Relaxed point defects in TlCu2Se2 (I4/mmm)

Each is one defect in a periodic cell, named by the atoms that it adds and removes. Nearby atoms may have rearranged, and its site needn't be the most stable one. Unless it was free, the lattice is the bulk crystal's, which may come from another functional.

One Se vacancy (Cu20Se19Tl10), relaxed in r2SCAN:
49
Lattice="1.9267 -5.78 7.1664 1.9267 -5.78 -7.1664 15.4132 -7.7066 0" pbc="T T T"
Tl 9.633 -9.633 -6.975
Tl 1.927 -5.78 -6.965
Se 15.354 -11.513 -5.008
Se 3.912 -7.754 -5.008
Se 11.563 -11.545 -4.95
Se 7.703 -7.722 -4.95
Cu 14.926 -13.495 -3.845
Cu 4.341 -5.772 -3.845
Cu 9.648 -11.545 -3.433
Cu 13.454 -11.497 -3.369
Cu 7.717 -9.65 -3.424
Cu 11.549 -9.616 -3.424
Cu 5.813 -7.769 -3.369
Cu 9.619 -7.721 -3.433
Se 13.56 -13.499 -1.894
Se 5.798 -9.675 -1.89
Se 9.633 -9.633 -1.907
Se 13.468 -9.592 -1.89
Se 5.707 -5.768 -1.894
Tl 7.759 -11.55 0.082
Tl 15.377 -11.566 0.084
Tl 3.889 -7.701 0.084
Tl 11.508 -7.716 0.082
Tl 15.345 -15.458 0.22
Tl 11.551 -11.576 0.192
Tl 7.716 -7.69 0.192
Tl 3.922 -3.808 0.22
Se 13.475 -13.492 2.21
Se 13.438 -9.704 2.162
Se 5.829 -9.563 2.162
Se 9.633 -9.633 2.208
Se 1.927 -5.78 2.165
Se 5.791 -5.774 2.21
Cu 15.419 -10.136 3.322
Cu 3.848 -9.13 3.322
Cu 15.413 -13.433 3.709
Cu 9.578 -11.567 3.731
Cu 9.688 -7.699 3.731
Cu 3.853 -5.833 3.709
Cu 17.275 -15.348 3.766
Cu 13.424 -11.605 3.797
Cu 11.503 -9.699 3.788
Cu 7.764 -9.568 3.788
Cu 5.843 -7.662 3.797
Cu 1.992 -3.918 3.766
Se 11.523 -11.59 5.281
Se 15.431 -11.498 5.27
Se 3.835 -7.769 5.27
Se 7.744 -7.676 5.281
